Relaxed structures from a DFT study of the reaction HCOOH* → HCOO* + H* on Mo(110) precovered with 5.3 Cl per nm²

They can include metastable forms and reference structures, such as a clean host or a free molecule. Learned potentials proposed many of the starting structures, and made any amorphous part.

A slab (Cl6Mo64), relaxed in rev-vdW-DF2 with the first 32 atoms held:
70
Lattice="10.9074 0 0 -3.6358 10.2836 0 0 0 25" pbc="T T F"
Mo 0 0 6
Mo 2.727 0 6
Mo 5.454 0 6
Mo 8.181 0 6
Mo -0.909 2.571 6
Mo 1.818 2.571 6
Mo 4.545 2.571 6
Mo 7.272 2.571 6
Mo -1.818 5.142 6
Mo 0.909 5.142 6
Mo 3.636 5.142 6
Mo 6.363 5.142 6
Mo -2.727 7.713 6
Mo 0 7.713 6
Mo 2.727 7.713 6
Mo 5.454 7.713 6
Mo 0.909 1.285 8.226
Mo 3.636 1.285 8.226
Mo 6.363 1.285 8.226
Mo 9.089 1.285 8.226
Mo 0 3.856 8.226
Mo 2.727 3.856 8.226
Mo 5.454 3.856 8.226
Mo 8.181 3.856 8.226
Mo -0.909 6.427 8.226
Mo 1.818 6.427 8.226
Mo 4.545 6.427 8.226
Mo 7.272 6.427 8.226
Mo -1.818 8.998 8.226
Mo 0.909 8.998 8.226
Mo 3.636 8.998 8.226
Mo 6.363 8.998 8.226
Mo 2.707 0.01 10.413
Mo 0.928 5.132 10.414
Mo 6.349 5.157 10.448
Mo 4.558 10.27 10.447
Mo 10.9 0.012 10.472
Mo -0.914 2.584 10.464
Mo 1.817 2.571 10.465
Mo 4.549 2.559 10.463
Mo 7.271 2.571 10.487
Mo 3.642 5.13 10.472
Mo 9.085 5.148 10.491
Mo -2.716 7.717 10.454
Mo 0 7.713 10.492
Mo 2.715 7.709 10.454
Mo 5.453 7.713 10.479
Mo 1.822 10.279 10.49
Mo 1.011 1.231 12.572
Mo 6.421 1.267 12.587
Mo 2.622 3.911 12.572
Mo 8.12 3.875 12.587
Mo -0.825 6.348 12.568
Mo 4.514 6.432 12.569
Mo 6.392 8.994 12.569
Mo 0.824 9.078 12.568
Mo 3.631 1.321 12.669
Mo 9.077 1.295 12.734
Mo 0.004 3.822 12.67
Mo 5.465 3.848 12.734
Mo 1.861 6.426 12.668
Mo 7.272 6.434 12.727
Mo -1.862 9 12.668
Mo 3.635 8.995 12.726
Cl 5.142 2.046 14.583
Cl 9.398 3.098 14.583
Cl 5.675 5.637 14.6
Cl -1.987 7.293 14.563
Cl 1.985 8.134 14.562
Cl 5.231 9.789 14.599
